Relaxed structures from a DFT study of these cases:
- Ge in place of one Si atom in the top plane of the Ni/Si-terminated NiSi(111) surface; axes b < a < c
- Ge in place of one Si atom 0.3 Å below the Ni/Si-terminated NiSi(111) surface; axes b < a < c
- Ge in place of one Si atom 2.5 Å below the Ni/Si-terminated NiSi(111) surface; axes b < a < c
- Ge in place of one Si atom 4.9 Å below the Ni/Si-terminated NiSi(111) surface; axes b < a < c

They can include metastable forms, forms that only their symmetry keeps from distorting, and reference structures, such as a clean host or a free molecule. Many lattices were held, and may come from another functional. Learned potentials proposed many of the starting structures, and made any amorphous part.

A slab (1 Ge, 36 Ni and 39 Si atoms), relaxed in rev-vdW-DF2 with the first 26 atoms held:
76
Lattice="10.154 0 0 -0.47 7.5943 0 0 0 24.3" pbc="T T F"
Si 8.977 0.833 5.5
Si 3.665 4.63 5.5
Ni 1.128 0.699 5.714
Ni 5.97 4.496 5.714
Si 5.958 2.223 5.849
Si 0.646 6.02 5.849
Si 3.379 1.497 5.925
Si 8.221 5.294 5.925
Ni 8.209 3.022 6.06
Ni 2.897 6.819 6.06
Si 0.36 2.887 6.274
Si 5.202 6.684 6.274
Ni 7.278 0.711 7.01
Ni 1.966 4.508 7.01
Ni 4.285 3.147 7.279
Ni 9.127 6.944 7.279
Si 1.049 0.97 8.015
Si 5.891 4.768 8.015
Ni 3.354 0.836 8.229
Ni 8.196 4.633 8.229
Si 5.605 1.635 8.44
Si 8.184 2.361 8.365
Si 0.293 5.432 8.44
Si 2.872 6.158 8.365
Ni 0.281 3.159 8.575
Ni 5.123 6.956 8.575
Si 2.585 3.021 8.773
Si 7.426 6.819 8.774
Ni 4.191 4.649 9.549
Ni 9.502 0.853 9.551
Ni 6.494 3.294 9.804
Ni 1.18 7.092 9.802
Si 3.241 1.138 10.523
Si 8.079 4.938 10.525
Ni 0.248 4.801 10.75
Ni 5.562 1.003 10.754
Si 7.811 1.775 10.947
Si 0.218 2.527 10.886
Si 2.503 5.575 10.939
Si 5.056 6.324 10.893
Ni 2.467 3.302 11.09
Ni 7.307 7.097 11.092
Si 4.787 3.175 11.316
Si 9.628 6.975 11.318
Ni 1.534 1.02 12.041
Ni 6.37 4.818 12.045
Ni 8.684 3.461 12.269
Ni 3.374 7.255 12.27
Si 5.433 1.275 13.087
Si 0.122 5.084 13.073
Ni 7.744 1.143 13.231
Ni 2.423 4.934 13.217
Si 2.404 2.675 13.417
Si 7.238 6.476 13.42
Si 9.984 1.954 13.477
Si 4.651 5.75 13.511
Ni 4.664 3.469 13.597
Ni 9.512 7.267 13.602
Si 6.983 3.317 13.782
Si 1.682 7.115 13.788
Ni 8.566 4.975 14.547
Ni 3.717 1.17 14.559
Ni 0.726 3.621 14.858
Ni 5.568 7.406 14.859
Si 7.533 1.388 15.633
Si 2.261 5.206 15.617
Ni 9.905 1.377 15.705
Ni 4.623 5.145 15.727
Si 2.037 2.092 15.989
Si 4.486 2.912 15.951
Ni 6.696 3.605 15.974
Si 6.887 5.894 16.014
Si 9.277 6.741 15.963
Ni 1.326 7.397 15.958
Si 8.96 3.374 16.222
Ge 3.693 7.236 16.53

A slab (1 Ge, 36 Ni and 39 Si atoms), relaxed in rev-vdW-DF2 with the first 26 atoms held:
76
Lattice="10.154 0 0 -0.47 7.5943 0 0 0 24.3" pbc="T T F"
Si 8.977 0.833 5.5
Si 3.665 4.63 5.5
Ni 1.128 0.699 5.714
Ni 5.97 4.496 5.714
Si 5.958 2.223 5.849
Si 0.646 6.02 5.849
Si 3.379 1.497 5.925
Si 8.221 5.294 5.925
Ni 8.209 3.022 6.06
Ni 2.897 6.819 6.06
Si 0.36 2.887 6.274
Si 5.202 6.684 6.274
Ni 7.278 0.711 7.01
Ni 1.966 4.508 7.01
Ni 4.285 3.147 7.279
Ni 9.127 6.944 7.279
Si 1.049 0.97 8.015
Si 5.891 4.768 8.015
Ni 3.354 0.836 8.229
Ni 8.196 4.633 8.229
Si 5.605 1.635 8.44
Si 8.184 2.361 8.365
Si 0.293 5.432 8.44
Si 2.872 6.158 8.365
Ni 0.281 3.159 8.575
Ni 5.123 6.956 8.575
Si 2.584 3.022 8.773
Si 7.427 6.817 8.771
Ni 4.19 4.649 9.55
Ni 9.503 0.852 9.552
Ni 6.494 3.295 9.803
Ni 1.178 7.091 9.806
Si 3.239 1.137 10.523
Si 8.085 4.937 10.522
Ni 5.561 1.003 10.747
Ni 0.251 4.804 10.757
Si 7.814 1.776 10.943
Si 0.219 2.529 10.889
Si 2.501 5.574 10.946
Si 5.057 6.324 10.888
Ni 2.468 3.301 11.09
Ni 7.306 7.097 11.085
Si 4.787 3.177 11.314
Si 9.626 6.978 11.327
Ni 1.533 1.02 12.042
Ni 6.376 4.817 12.039
Ni 8.693 3.459 12.267
Ni 3.373 7.257 12.272
Si 5.438 1.28 13.07
Si 0.12 5.087 13.085
Ni 7.742 1.135 13.224
Ni 2.429 4.938 13.229
Si 2.399 2.676 13.416
Si 7.251 6.472 13.414
Si 9.978 1.945 13.489
Si 4.669 5.748 13.476
Ni 4.667 3.468 13.598
Ni 9.506 7.262 13.614
Si 6.987 3.307 13.772
Si 1.67 7.116 13.787
Ni 3.732 1.177 14.548
Ni 8.548 4.95 14.542
Ni 0.719 3.619 14.856
Ni 5.559 7.409 14.859
Si 7.553 1.384 15.624
Si 2.232 5.186 15.632
Ni 9.932 1.403 15.728
Ni 4.6 5.162 15.707
Si 2.06 2.116 16.009
Si 4.464 2.93 15.959
Ni 6.674 3.594 15.962
Si 6.856 5.873 15.985
Ni 1.414 7.428 15.98
Ge 9.315 6.705 16.134
Si 8.951 3.379 16.246
Si 3.659 7.169 16.242

A slab (1 Ge, 36 Ni and 39 Si atoms), relaxed in rev-vdW-DF2 with the first 26 atoms held:
76
Lattice="10.154 0 0 -0.47 7.5943 0 0 0 24.3" pbc="T T F"
Si 8.977 0.833 5.5
Si 3.665 4.63 5.5
Ni 1.128 0.699 5.714
Ni 5.97 4.496 5.714
Si 5.958 2.223 5.849
Si 0.646 6.02 5.849
Si 3.379 1.497 5.925
Si 8.221 5.294 5.925
Ni 8.209 3.022 6.06
Ni 2.897 6.819 6.06
Si 0.36 2.887 6.274
Si 5.202 6.684 6.274
Ni 7.278 0.711 7.01
Ni 1.966 4.508 7.01
Ni 4.285 3.147 7.279
Ni 9.127 6.944 7.279
Si 1.049 0.97 8.015
Si 5.891 4.768 8.015
Ni 3.354 0.836 8.229
Ni 8.196 4.633 8.229
Si 5.605 1.635 8.44
Si 8.184 2.361 8.365
Si 0.293 5.432 8.44
Si 2.872 6.158 8.365
Ni 0.281 3.159 8.575
Ni 5.123 6.956 8.575
Si 2.585 3.021 8.774
Si 7.427 6.819 8.775
Ni 4.191 4.647 9.55
Ni 9.503 0.852 9.55
Ni 6.493 3.293 9.805
Ni 1.186 7.09 9.806
Si 3.243 1.139 10.52
Si 8.085 4.935 10.522
Ni 5.567 1.006 10.755
Ni 0.256 4.803 10.754
Si 7.814 1.774 10.948
Si 0.209 2.535 10.882
Si 5.069 6.322 10.882
Si 2.508 5.569 10.955
Ni 2.471 3.298 11.092
Ni 7.313 7.095 11.096
Si 4.787 3.177 11.321
Si 9.63 6.968 11.315
Ni 1.514 1.04 12.016
Ni 6.376 4.814 12.042
Ni 8.685 3.461 12.271
Ni 3.407 7.258 12.252
Si 5.442 1.283 13.088
Si 0.123 5.057 13.08
Ni 7.738 1.138 13.231
Ni 2.439 4.905 13.245
Si 2.417 2.655 13.428
Si 7.232 6.464 13.426
Si 9.976 1.954 13.489
Si 4.672 5.749 13.488
Ni 4.676 3.473 13.605
Ni 9.455 7.264 13.592
Si 6.993 3.318 13.788
Ge 1.675 7.143 13.814
Ni 3.774 1.208 14.618
Ni 8.58 4.973 14.568
Ni 0.739 3.606 14.877
Ni 5.571 7.41 14.878
Si 7.56 1.387 15.635
Ni 9.941 1.366 15.723
Si 2.264 5.155 15.679
Ni 4.634 5.174 15.728
Si 2.064 2.098 16.044
Si 4.508 2.948 15.977
Ni 6.716 3.619 15.981
Si 6.916 5.907 16.027
Si 9.332 6.729 15.969
Ni 1.398 7.4 16.084
Si 8.978 3.366 16.251
Si 3.672 7.163 16.282

A slab (1 Ge, 36 Ni and 39 Si atoms), relaxed in rev-vdW-DF2 with the first 26 atoms held:
76
Lattice="10.154 0 0 -0.47 7.5943 0 0 0 24.3" pbc="T T F"
Si 8.977 0.833 5.5
Si 3.665 4.63 5.5
Ni 1.128 0.699 5.714
Ni 5.97 4.496 5.714
Si 5.958 2.223 5.849
Si 0.646 6.02 5.849
Si 3.379 1.497 5.925
Si 8.221 5.294 5.925
Ni 8.209 3.022 6.06
Ni 2.897 6.819 6.06
Si 0.36 2.887 6.274
Si 5.202 6.684 6.274
Ni 7.278 0.711 7.01
Ni 1.966 4.508 7.01
Ni 4.285 3.147 7.279
Ni 9.127 6.944 7.279
Si 1.049 0.97 8.015
Si 5.891 4.768 8.015
Ni 3.354 0.836 8.229
Ni 8.196 4.633 8.229
Si 5.605 1.635 8.44
Si 8.184 2.361 8.365
Si 0.293 5.432 8.44
Si 2.872 6.158 8.365
Ni 0.281 3.159 8.575
Ni 5.123 6.956 8.575
Si 2.584 3.022 8.777
Si 7.424 6.813 8.774
Ni 9.486 0.87 9.523
Ni 4.19 4.646 9.551
Ni 6.489 3.291 9.805
Ni 1.211 7.089 9.784
Si 3.245 1.142 10.527
Si 8.074 4.915 10.525
Ni 5.557 1.003 10.753
Ni 0.258 4.77 10.758
Si 0.228 2.512 10.896
Si 2.502 5.569 10.95
Si 5.047 6.319 10.892
Si 7.808 1.773 10.952
Ni 2.475 3.3 11.098
Ni 7.259 7.092 11.087
Si 4.79 3.177 11.324
Ge 9.626 7 11.343
Ni 1.572 1.046 12.084
Ni 6.376 4.815 12.053
Ni 8.698 3.453 12.28
Ni 3.38 7.259 12.277
Si 5.447 1.28 13.082
Si 0.136 5.054 13.11
Ni 7.751 1.138 13.242
Ni 2.439 4.941 13.237
Si 2.413 2.69 13.446
Si 7.25 6.472 13.432
Si 9.989 1.95 13.518
Si 4.674 5.754 13.496
Ni 4.678 3.474 13.611
Ni 9.522 7.265 13.688
Si 6.999 3.315 13.79
Si 1.689 7.107 13.802
Ni 3.738 1.177 14.56
Ni 8.572 4.972 14.579
Ni 0.731 3.607 14.902
Ni 5.569 7.41 14.879
Si 7.55 1.388 15.648
Si 2.241 5.181 15.654
Ni 4.616 5.174 15.732
Ni 9.928 1.379 15.761
Si 2.071 2.092 16.041
Si 4.47 2.938 15.972
Ni 6.686 3.61 15.978
Si 6.898 5.897 16.033
Si 9.3 6.736 16.01
Ni 1.37 7.401 15.99
Si 3.643 7.171 16.25
Si 8.955 3.373 16.271
